Relaxed surfaces of Nd2SO6 (C2/c)

Miller indices refer to the conventional cell with roughly a = 14.0 Å, b = 4.2 Å, c = 8.3 Å, beta = 107.2°. A slab's termination, or an adsorbate's site, needn't be the most stable one. Unless it was free, the lattice is the bulk crystal's, which may come from another functional.

A (310) slab (16 Nd, 48 O and 8 S atoms), relaxed in r2SCAN+rVV10:
72
Lattice="8.2182 0 0 2.0809 9.199 0 0 0 27.2479" pbc="T T F"
O 2.12 1.067 7.857
O 2.071 4.03 8.207
O 7.02 8.192 8.23
O 9.417 8.257 8.197
O 6.084 1.14 8.444
O 6.176 3.946 8.431
S 8.209 8.897 8.769
O 4.122 8.011 8.915
Nd 4.077 3.061 8.967
Nd 8.284 3.129 8.976
S 2.065 0.287 9.089
Nd 2.11 6.156 9.085
Nd 6.136 6.123 9.186
O 0.841 0.707 9.847
O 8.251 5.35 9.831
O 3.256 0.667 9.916
O 4.101 5.238 9.883
O 8.235 8.726 10.263
O 2.033 3.347 10.8
O 7.375 2.23 11.196
O 4.96 2.251 11.2
O 2.088 6.782 11.301
O 6.157 6.876 11.376
O 6.192 4.274 11.724
S 6.174 2.809 11.858
Nd 8.235 6.044 12.122
Nd 2.051 9.052 12.051
Nd 6.2 9.088 12.119
S 2.034 3.081 12.247
Nd 4.118 5.984 12.151
O 2.037 1.641 12.538
O 4.116 8.195 12.836
O 0.839 3.71 12.872
O 3.241 3.7 12.865
O 8.241 8.242 12.941
O 6.163 2.405 13.277
O 2.055 6.352 13.971
O 8.196 0.516 14.307
O 4.102 0.563 14.411
O 7.38 5.048 14.376
O 4.977 5.058 14.383
O 6.182 7.117 14.71
S 6.184 5.677 15.001
Nd 8.201 2.714 15.126
Nd 4.1 2.773 15.097
Nd 4.099 8.869 15.129
Nd 8.248 8.905 15.197
S 2.044 5.948 15.39
O 2.026 4.484 15.524
O 2.062 1.882 15.872
O 6.13 1.975 15.947
O 3.258 6.506 16.048
O 9.062 6.527 16.052
O 6.186 5.41 16.448
O 8.202 0.031 16.985
O 4.962 8.09 17.332
O 8.186 3.408 17.417
O 4.117 3.519 17.365
O 7.378 8.05 17.401
Nd 2.082 2.635 18.062
Nd 6.108 2.602 18.163
S 6.153 8.47 18.159
O 4.097 0.747 18.333
Nd 8.152 5.629 18.272
Nd 4.141 5.697 18.281
S 2.091 9.059 18.479
O 2.042 4.811 18.817
O 2.134 7.618 18.804
O 1.198 0.566 19.018
O 6.147 4.728 19.041
O 7.019 0.5 19.051
O 6.098 7.691 19.391

A (20-1) slab (8 Nd, 24 O and 4 S atoms), relaxed in r2SCAN+rVV10:
36
Lattice="4.2311 0 0 2.1156 9.0559 0 0 0 26.3341" pbc="T T F"
O 2.749 0.249 7.781
O 3.375 7.358 7.764
O 2.076 3.197 7.985
Nd 4.216 2.37 8.615
S 4.099 8.356 8.588
Nd 2.082 5.381 8.738
O 1.008 0.073 9.432
O 4.161 4.59 9.372
O 4.975 7.577 9.514
O 3.238 1.331 10.729
O 1.477 2.989 10.834
O 2.181 5.856 10.988
S 2.342 2.107 11.629
Nd 2.157 8.133 11.639
Nd 4.27 5.128 11.696
O 4.295 7.347 12.387
O 1.547 1.182 12.45
O 3.209 2.93 12.519
O 1.022 4.042 13.815
O 2.685 5.791 13.884
O 2.051 8.681 13.947
Nd 4.192 1.845 14.638
S 1.889 4.865 14.705
Nd 4.19 7.895 14.695
O 2.05 1.116 15.346
O 2.755 3.983 15.5
O 5.224 5.641 15.605
O 5.603 8.452 16.82
O 3.223 6.899 16.902
O 4.301 2.382 16.962
Nd 2.149 1.592 17.596
Nd 4.246 4.602 17.719
S 2.248 7.672 17.746
O 2.155 3.776 18.349
O 5.713 6.724 18.553
O 2.972 8.67 18.57

A (110) slab (12 Nd, 36 O and 6 S atoms), relaxed in r2SCAN+rVV10:
54
Lattice="7.2902 0 0 -2.3458 7.8763 0 0 0 29.4869" pbc="T T F"
O 6.6 1.979 7.556
S -0.54 2.027 8.973
O 0.797 2.47 9.465
O 6.542 0.675 9.619
O 5.798 3.005 9.623
O 3.006 0.801 9.703
O 2.07 4.93 9.923
Nd 3.369 3.04 10.026
Nd 2.209 7.155 10.218
Nd 1.346 0.519 11.305
Nd 0.325 4.25 11.345
O 4.934 4.476 11.635
O 4.337 6.799 11.622
O 0.48 6.577 11.695
O 2.042 2.708 11.818
O 4.502 1.24 11.869
O -0.552 1.99 12.454
S 4.378 5.57 12.476
O 3.007 5.253 12.908
S 5.427 1.558 12.969
O 5.251 5.803 13.64
O 1.74 0.529 13.674
O 0.592 4.429 13.731
O 5.578 0.353 13.818
O 4.836 2.645 13.791
Nd 0.988 6.721 14.03
Nd 2.259 2.794 14.108
Nd -0.998 3.986 15.379
Nd 0.273 0.058 15.456
O 3.715 4.134 15.695
O 2.973 6.426 15.669
O 3.3 0.976 15.847
O 0.669 2.35 15.756
O -0.479 6.25 15.813
S 3.125 5.221 16.518
O 5.544 1.526 16.579
S 4.174 1.209 17.011
O 1.813 4.789 17.033
O 4.049 5.54 17.618
O -0.781 4.071 17.669
O 0.781 0.202 17.792
O 3.617 2.303 17.852
O 1.868 7.857 17.865
Nd 0.936 2.529 18.142
Nd -0.085 6.26 18.182
Nd 3.997 7.501 19.269
Nd 5.182 3.739 19.46
O 6.481 1.849 19.564
O -1.745 5.978 19.784
O 2.754 3.774 19.864
O 2.009 6.104 19.868
O 0.464 4.309 20.022
S 1.801 4.752 20.514
O 1.951 4.8 21.931
